Relaxed crystal structures

Zr5N2 (C2/m), relaxed in r2SCAN:
{"group": "C2/m", "cell": {"a": 5.684, "b": 16.311, "c": 5.231, "beta": 89.65}, "sites": [["Zr", "4i", 0.3472, 0, 0.24], ["Zr", "8j", 0.3324, 0.1994, 0.2576], ["Zr", "8j", 0.3282, 0.3966, 0.2499], ["N", "4g", 0, 0.3988, 0], ["N", "4h", 0, 0.1993, 0.5]]}

Zr5N2 (R-3m), relaxed in r2SCAN:
{"group": "R-3m", "cell": {"a": 3.261, "c": 39.735}, "sites": [["Zr", "3a", 0, 0, 0], ["Zr", "6c", 0, 0, 0.1324], ["Zr", "6c", 0, 0, 0.2656], ["N", "6c", 0, 0, 0.4336]]}
